Relaxed surfaces of La2Gd4O9 (C2/m)

Miller indices refer to the conventional cell with roughly a = 14.3 Å, b = 3.7 Å, c = 8.9 Å, beta = 100.0°. A slab's termination, or an adsorbate's site, needn't be the most stable one. Unless it was free, the lattice is the bulk crystal's, which may come from another functional.

A (20-1) slab (16 Gd, 8 La and 36 O atoms), relaxed in r2SCAN:
60
Lattice="7.2226 0 0 -1.8054 10.374 0 0 0 26.5618" pbc="T T F"
O 0 8.32 7.874
O 3.611 8.32 7.874
O -0.001 1.278 7.973
O 3.61 1.278 7.973
Gd 1.805 9.419 8.577
Gd 5.417 9.419 8.577
Gd 1.804 2.259 8.793
Gd 5.415 2.259 8.793
O 1.805 4.659 8.808
O 5.417 4.659 8.808
La 0 6.184 8.903
La 3.611 6.184 8.903
O 1.805 7.694 10.104
O 5.417 7.694 10.104
O 1.805 0.121 10.189
O 5.416 0.121 10.189
O 0 2.824 10.437
O 3.611 2.824 10.437
O 0 5.76 11.36
O 3.611 5.76 11.36
La 1.806 4.217 11.575
La 5.417 4.217 11.575
Gd 0 0.909 11.664
Gd 3.611 0.909 11.664
Gd 0 8.052 11.725
Gd 3.611 8.052 11.725
O 1.806 1.909 12.649
O 5.417 1.909 12.649
O 1.806 9.225 12.581
O 5.417 9.225 12.581
O 1.807 4.552 13.913
O 5.418 4.552 13.913
O 0.001 7.609 13.981
O 3.612 7.609 13.981
Gd 1.807 8.783 14.837
Gd 5.418 8.783 14.837
Gd 0.001 5.552 14.898
Gd 3.613 5.552 14.898
La 1.807 2.243 14.986
La 5.418 2.243 14.986
O 0.001 0.701 15.201
O 3.612 0.701 15.201
O 0.001 3.637 16.125
O 3.612 3.637 16.125
O 1.808 6.339 16.373
O 5.419 6.339 16.373
O 0.001 9.14 16.458
O 3.613 9.14 16.458
La 0.002 0.276 17.659
La 3.613 0.276 17.659
O 1.807 1.801 17.754
O 5.418 1.801 17.754
Gd 1.808 4.201 17.769
Gd 5.419 4.201 17.769
Gd 0.002 7.416 17.985
Gd 3.613 7.416 17.985
O 0.002 5.182 18.588
O 3.613 5.182 18.588
O 1.807 8.514 18.688
O 5.419 8.514 18.688

A (20-1) slab with OH added as an adsorbate (16 Gd, 1 H, 8 La and 37 O atoms, net moment 1 μB), relaxed in r2SCAN with the first 30 atoms held:
62
Lattice="7.2226 0 0 -1.8054 10.374 0 0 0 26.5618" pbc="T T F"
O 0 8.32 6.624
O 3.611 8.32 6.624
O -0.001 1.278 6.723
O 3.61 1.278 6.723
Gd 1.805 9.419 7.327
Gd 5.417 9.419 7.327
Gd 1.804 2.259 7.543
Gd 5.415 2.259 7.543
O 1.805 4.659 7.558
O 5.417 4.659 7.558
La 0 6.184 7.653
La 3.611 6.184 7.653
O 1.805 0.121 8.939
O 5.416 0.121 8.939
O 1.805 7.694 8.854
O 5.417 7.694 8.854
O 0 2.824 9.187
O 3.611 2.824 9.187
O 0 5.76 10.11
O 3.611 5.76 10.11
La 1.806 4.217 10.325
La 5.417 4.217 10.325
Gd 0 0.909 10.414
Gd 3.611 0.909 10.414
Gd 0 8.052 10.475
Gd 3.611 8.052 10.475
O 1.806 9.225 11.331
O 5.417 9.225 11.331
O 1.806 1.909 11.399
O 5.417 1.909 11.399
O 1.804 4.56 12.644
O 5.416 4.557 12.663
O -0.006 7.625 12.747
O 3.617 7.632 12.735
Gd 0.009 5.565 13.613
Gd 3.601 5.566 13.622
Gd 1.82 8.797 13.619
Gd 5.407 8.824 13.607
La 1.811 2.217 13.746
La 5.413 2.233 13.751
O 0.01 0.712 13.935
O 3.601 0.697 13.954
O 0.055 3.686 14.869
O 3.551 3.687 14.877
O 5.427 6.322 15.108
O 1.792 6.411 15.065
O -0.015 9.192 15.23
O 3.62 9.157 15.212
O 5.428 1.951 16.195
Gd 1.817 4.177 16.528
Gd 5.399 4.266 16.476
La -0.053 0.311 16.563
La 3.677 0.314 16.562
O 1.808 1.845 16.583
Gd 0.012 7.376 16.674
Gd 3.604 7.431 16.73
O 0.008 5.205 17.328
O 3.6 5.21 17.325
O 1.765 8.442 17.421
O 5.462 8.428 17.413
O 5.421 0.259 18.239
H 3.611 9.895 18.856

A (20-1) slab with OH added as an adsorbate (16 Gd, 1 H, 8 La and 37 O atoms, net moment 0.9 μB), relaxed in r2SCAN with the first 30 atoms held:
62
Lattice="7.2226 0 0 -1.8054 10.374 0 0 0 26.5618" pbc="T T F"
O 0 8.32 6.624
O 3.611 8.32 6.624
O -0.001 1.278 6.723
O 3.61 1.278 6.723
Gd 1.805 9.419 7.327
Gd 5.417 9.419 7.327
Gd 1.804 2.259 7.543
Gd 5.415 2.259 7.543
O 1.805 4.659 7.558
O 5.417 4.659 7.558
La 0 6.184 7.653
La 3.611 6.184 7.653
O 1.805 0.121 8.939
O 5.416 0.121 8.939
O 1.805 7.694 8.854
O 5.417 7.694 8.854
O 0 2.824 9.187
O 3.611 2.824 9.187
O 0 5.76 10.11
O 3.611 5.76 10.11
La 1.806 4.217 10.325
La 5.417 4.217 10.325
Gd 0 0.909 10.414
Gd 3.611 0.909 10.414
Gd 0 8.052 10.475
Gd 3.611 8.052 10.475
O 1.806 9.225 11.331
O 5.417 9.225 11.331
O 1.806 1.909 11.399
O 5.417 1.909 11.399
O 1.805 4.565 12.689
O 5.423 4.565 12.694
O -0.005 7.605 12.721
O 3.617 7.573 12.712
Gd 1.804 8.758 13.557
Gd 5.422 8.791 13.645
La 1.814 2.247 13.741
La 5.419 2.254 13.737
Gd 0.005 5.581 13.698
Gd 3.613 5.581 13.699
O 3.622 0.705 13.849
O -0.001 0.737 14.019
O 3.616 3.672 14.887
O -0.004 3.687 14.989
O 5.392 6.563 15.046
O 1.837 6.458 15.063
O 3.572 9.15 15.177
O 0.037 9.198 15.161
La 3.63 0.209 16.314
O 1.95 1.804 16.262
O 5.301 1.785 16.263
La 0.01 0.484 16.51
Gd 1.713 4.143 16.664
Gd 5.528 4.088 16.7
Gd 3.638 7.42 16.701
Gd -0.029 7.53 16.709
O 3.631 5.16 17.327
O -0.012 5.413 17.289
O 1.835 8.524 17.441
O 5.392 8.657 17.41
O 0 2.757 17.943
H 0.033 2.973 18.88

A (20-1) slab with OH added as an adsorbate (16 Gd, 1 H, 8 La and 37 O atoms, net moment 1 μB), relaxed in r2SCAN with the first 30 atoms held:
62
Lattice="7.2226 0 0 -1.8054 10.374 0 0 0 26.5618" pbc="T T F"
O 0 8.32 6.624
O 3.611 8.32 6.624
O -0.001 1.278 6.723
O 3.61 1.278 6.723
Gd 1.805 9.419 7.327
Gd 5.417 9.419 7.327
Gd 1.804 2.259 7.543
Gd 5.415 2.259 7.543
O 1.805 4.659 7.558
O 5.417 4.659 7.558
La 0 6.184 7.653
La 3.611 6.184 7.653
O 1.805 0.121 8.939
O 5.416 0.121 8.939
O 1.805 7.694 8.854
O 5.417 7.694 8.854
O 0 2.824 9.187
O 3.611 2.824 9.187
O 0 5.76 10.11
O 3.611 5.76 10.11
La 1.806 4.217 10.325
La 5.417 4.217 10.325
Gd 0 0.909 10.414
Gd 3.611 0.909 10.414
Gd 0 8.052 10.475
Gd 3.611 8.052 10.475
O 1.806 9.225 11.331
O 5.417 9.225 11.331
O 1.806 1.909 11.399
O 5.417 1.909 11.399
O 1.805 4.553 12.678
O 5.419 4.553 12.678
O 0.006 7.604 12.726
O 3.606 7.617 12.739
Gd 1.792 8.798 13.592
Gd 5.429 8.776 13.56
La 1.798 2.247 13.744
La 5.429 2.242 13.749
Gd 0 5.549 13.68
Gd 3.613 5.556 13.658
O 0.004 0.697 13.891
O 3.61 0.72 13.97
O 0.003 3.654 14.911
O 3.612 3.693 14.965
O 1.825 6.389 15.134
O 5.4 6.377 15.123
O -0.01 9.131 15.19
O 3.615 9.182 15.203
La 0.015 0.241 16.366
La 3.61 0.36 16.442
O 1.753 1.779 16.362
O 5.478 1.77 16.36
Gd 1.823 4.133 16.584
Gd 5.396 4.141 16.585
Gd 3.6 7.493 16.649
Gd 0.008 7.41 16.732
O 0.002 5.149 17.356
O 3.613 5.41 17.426
O 5.421 8.502 17.425
O 1.799 8.569 17.413
O 3.614 3.298 18.08
H 3.611 3.728 18.943

A (20-1) slab with OH added as an adsorbate (16 Gd, 1 H, 8 La and 37 O atoms, net moment 1 μB), relaxed in r2SCAN with the first 30 atoms held:
62
Lattice="7.2226 0 0 -1.8054 10.374 0 0 0 26.5618" pbc="T T F"
O 0 8.32 6.624
O 3.611 8.32 6.624
O -0.001 1.278 6.723
O 3.61 1.278 6.723
Gd 1.805 9.419 7.327
Gd 5.417 9.419 7.327
Gd 1.804 2.259 7.543
Gd 5.415 2.259 7.543
O 1.805 4.659 7.558
O 5.417 4.659 7.558
La 0 6.184 7.653
La 3.611 6.184 7.653
O 1.805 0.121 8.939
O 5.416 0.121 8.939
O 1.805 7.694 8.854
O 5.417 7.694 8.854
O 0 2.824 9.187
O 3.611 2.824 9.187
O 0 5.76 10.11
O 3.611 5.76 10.11
La 1.806 4.217 10.325
La 5.417 4.217 10.325
Gd 0 0.909 10.414
Gd 3.611 0.909 10.414
Gd 0 8.052 10.475
Gd 3.611 8.052 10.475
O 1.806 9.225 11.331
O 5.417 9.225 11.331
O 1.806 1.909 11.399
O 5.417 1.909 11.399
O 1.798 4.554 12.673
O 5.425 4.555 12.669
O -0.004 7.609 12.737
O 3.616 7.61 12.728
Gd 1.812 8.768 13.555
Gd 5.411 8.788 13.604
La 5.401 2.261 13.723
Gd 3.611 5.549 13.666
Gd 0.003 5.553 13.672
La 1.801 2.234 13.754
O 3.61 0.69 13.903
O -0.024 0.709 13.984
O -0.023 3.643 14.922
O 3.61 3.644 14.877
O 1.829 6.346 15.118
O 5.42 6.4 15.126
O 3.585 9.142 15.216
O 0.007 9.161 15.211
La 3.547 0.165 16.353
O 1.84 1.767 16.391
O 5.248 1.816 16.389
La -0.011 0.325 16.455
Gd 1.819 4.185 16.55
Gd 5.483 4.199 16.599
Gd -0.023 7.427 16.736
Gd 3.616 7.405 16.73
O 0.05 5.271 17.325
O 3.632 5.175 17.354
O 5.403 8.559 17.441
O 1.799 8.489 17.455
O 6.583 2.403 18.001
H 6.02 2.204 18.76

A (20-1) slab (16 Gd, 8 La and 36 O atoms), relaxed in HSE06+D4 with the first 30 atoms held:
60
Lattice="7.2226 0 0 -1.8054 10.374 0 0 0 26.5618" pbc="T T F"
O 0 8.32 6.624
O 3.611 8.32 6.624
O -0.001 1.278 6.723
O 3.61 1.278 6.723
Gd 1.805 9.419 7.327
Gd 5.417 9.419 7.327
Gd 1.804 2.259 7.543
Gd 5.415 2.259 7.543
O 1.805 4.659 7.558
O 5.417 4.659 7.558
La 0 6.184 7.653
La 3.611 6.184 7.653
O 1.805 0.121 8.939
O 5.416 0.121 8.939
O 1.805 7.694 8.854
O 5.417 7.694 8.854
O 0 2.824 9.187
O 3.611 2.824 9.187
O 0 5.76 10.11
O 3.611 5.76 10.11
La 1.806 4.217 10.325
La 5.417 4.217 10.325
Gd 0 0.909 10.414
Gd 3.611 0.909 10.414
Gd 0 8.052 10.475
Gd 3.611 8.052 10.475
O 1.806 9.225 11.331
O 5.417 9.225 11.331
O 1.806 1.909 11.399
O 5.417 1.909 11.399
O 1.806 4.547 12.634
O 5.417 4.547 12.634
O 0.001 7.611 12.71
O 3.612 7.611 12.71
Gd 0.001 5.552 13.6
Gd 3.612 5.552 13.6
Gd 1.806 8.784 13.559
Gd 5.418 8.784 13.559
La 1.806 2.245 13.705
La 5.417 2.245 13.705
O 0 0.715 13.919
O 3.612 0.715 13.919
O 0 3.641 14.821
O 3.612 3.641 14.821
O 1.806 6.353 15.059
O 5.418 6.353 15.059
O 0.001 9.16 15.158
O 3.612 9.16 15.158
La 0.001 0.294 16.339
La 3.612 0.294 16.339
O 1.806 1.808 16.446
O 5.418 1.808 16.446
Gd 1.807 4.214 16.454
Gd 5.418 4.214 16.454
Gd 0.001 7.438 16.67
Gd 3.612 7.438 16.67
O 0.001 5.198 17.261
O 3.612 5.198 17.261
O 1.807 8.535 17.36
O 5.418 8.535 17.36

A (20-1) slab with OH added as an adsorbate (16 Gd, 1 H, 8 La and 37 O atoms, net moment 1 μB), relaxed in HSE06+D4 with the first 30 atoms held:
62
Lattice="7.2226 0 0 -1.8054 10.374 0 0 0 26.5618" pbc="T T F"
O 0 8.32 6.624
O 3.611 8.32 6.624
O -0.001 1.278 6.723
O 3.61 1.278 6.723
Gd 1.805 9.419 7.327
Gd 5.417 9.419 7.327
Gd 1.804 2.259 7.543
Gd 5.415 2.259 7.543
O 1.805 4.659 7.558
O 5.417 4.659 7.558
La 0 6.184 7.653
La 3.611 6.184 7.653
O 1.805 0.121 8.939
O 5.416 0.121 8.939
O 1.805 7.694 8.854
O 5.417 7.694 8.854
O 0 2.824 9.187
O 3.611 2.824 9.187
O 0 5.76 10.11
O 3.611 5.76 10.11
La 1.806 4.217 10.325
La 5.417 4.217 10.325
Gd 0 0.909 10.414
Gd 3.611 0.909 10.414
Gd 0 8.052 10.475
Gd 3.611 8.052 10.475
O 1.806 9.225 11.331
O 5.417 9.225 11.331
O 1.806 1.909 11.399
O 5.417 1.909 11.399
O 1.814 4.547 12.645
O 5.425 4.545 12.645
O 0.009 7.6 12.702
O 3.613 7.612 12.714
Gd 5.432 8.775 13.531
Gd 0.007 5.545 13.627
Gd 3.621 5.553 13.615
Gd 1.801 8.794 13.559
La 1.805 2.246 13.708
La 5.434 2.237 13.714
O 0.013 0.71 13.858
O 3.614 0.729 13.93
O 0.01 3.646 14.85
O 3.618 3.688 14.906
O 1.829 6.39 15.074
O 5.414 6.373 15.067
O -0.004 9.144 15.136
O 3.625 9.195 15.141
La 0.022 0.256 16.293
O 1.767 1.777 16.313
O 5.477 1.767 16.311
La 3.616 0.361 16.357
Gd 1.825 4.134 16.514
Gd 5.414 4.141 16.513
Gd 3.607 7.525 16.597
Gd 0.013 7.422 16.658
O 0.012 5.157 17.278
O 3.622 5.393 17.336
O 1.804 8.581 17.337
O 5.431 8.522 17.35
O 3.622 3.373 18.041
H 3.622 3.759 18.92
